Relaxed structures: In0.4375Ga0.5625Sb/In0.75Al0.25As0.4375Sb0.5625 on GaSb(001)

Each layer is strained to the substrate's lattice, and an alloy is one quasirandom cell.

A superlattice of the two layers (Al6As11Ga14In28Sb37), relaxed in r2SCAN:
96
Lattice="8.6394 0 0 0 8.6394 0 0 0 38.4595" pbc="T T T"
Ga 4.329 4.393 0.807
In 8.613 4.5 0.765
In 0.008 8.49 0.82
Ga 4.306 8.578 0.903
Sb 2.24 4.445 2.392
Sb 6.384 4.365 2.458
Sb 2.224 8.519 2.492
Sb 6.41 8.609 2.505
In 2.17 2.196 4.037
Ga 6.445 2.186 3.987
Ga 2.214 6.445 4.081
Ga 6.425 6.466 4.053
Sb 8.631 6.403 5.521
Sb 8.514 2.258 5.614
Sb 4.423 2.163 5.689
Sb 4.33 6.475 5.654
Ga 4.351 4.335 7.196
Ga 8.586 4.366 7.198
Ga 4.366 8.623 7.198
In 8.603 8.617 7.219
Sb 2.163 4.319 8.667
Sb 2.275 0.009 8.769
Sb 6.453 4.412 8.788
Sb 6.371 8.544 8.888
In 2.243 2.196 10.475
In 6.418 2.189 10.475
Ga 6.401 6.446 10.467
In 2.218 6.451 10.469
Sb 8.526 6.463 11.993
Sb 0.008 2.167 12.099
Sb 4.418 6.437 12.216
Sb 4.336 2.178 12.326
Ga 4.366 4.338 13.845
In 8.599 4.346 13.798
Ga 4.375 8.597 13.773
In 8.576 8.604 13.761
Sb 2.245 8.542 15.304
Sb 2.244 4.396 15.388
Sb 6.384 0.009 15.492
Sb 6.398 4.29 15.523
Ga 2.195 6.507 16.939
In 2.209 2.111 16.997
Ga 6.444 6.478 17.003
Ga 6.413 2.14 17.096
Sb 0.025 6.495 18.436
Sb 4.292 6.507 18.525
Sb 8.574 2.118 18.607
Sb 4.367 2.113 18.76
In 0.065 4.369 20.227
In 4.226 4.405 20.325
In 0.006 8.558 20.321
In 4.322 8.524 20.454
As 2.112 4.442 21.891
Sb 6.5 4.435 21.924
As 2.112 8.516 21.933
As 6.538 8.463 21.925
In 6.496 2.032 23.347
In 2.142 2.177 23.301
Al 2.049 6.465 23.356
Al 6.607 6.565 23.495
Sb 4.293 6.521 24.842
As 0.044 6.44 24.884
Sb 4.311 2.114 25.034
Sb 0.007 2.23 25.065
Al 8.637 4.489 26.438
In 4.373 4.383 26.62
In 0.069 8.52 26.562
In 4.227 8.569 26.742
Sb 2.033 4.339 28.117
Sb 6.658 4.447 28.223
As 2.083 8.615 28.231
Sb 6.537 8.544 28.322
In 2.043 2.085 29.796
In 2.047 6.544 29.812
In 6.61 2.199 29.917
Al 6.644 6.47 29.934
Sb 4.389 6.488 31.319
As 8.599 6.503 31.42
As 0.052 2.131 31.529
Sb 4.282 2.147 31.482
In 0.072 4.353 32.969
In 4.194 4.396 33.106
In 8.637 8.597 33.058
In 4.329 8.556 33.165
As 2.137 8.517 34.648
Sb 6.489 4.409 34.661
As 2.101 4.46 34.676
As 6.509 8.524 34.66
In 2.18 2.16 36.034
In 6.448 2.052 36.147
Al 2.076 6.504 36.115
Al 6.573 6.584 36.177
As 0.011 6.522 37.518
Sb 4.321 6.521 37.672
Sb 0.028 2.154 37.754
Sb 4.283 2.136 37.885
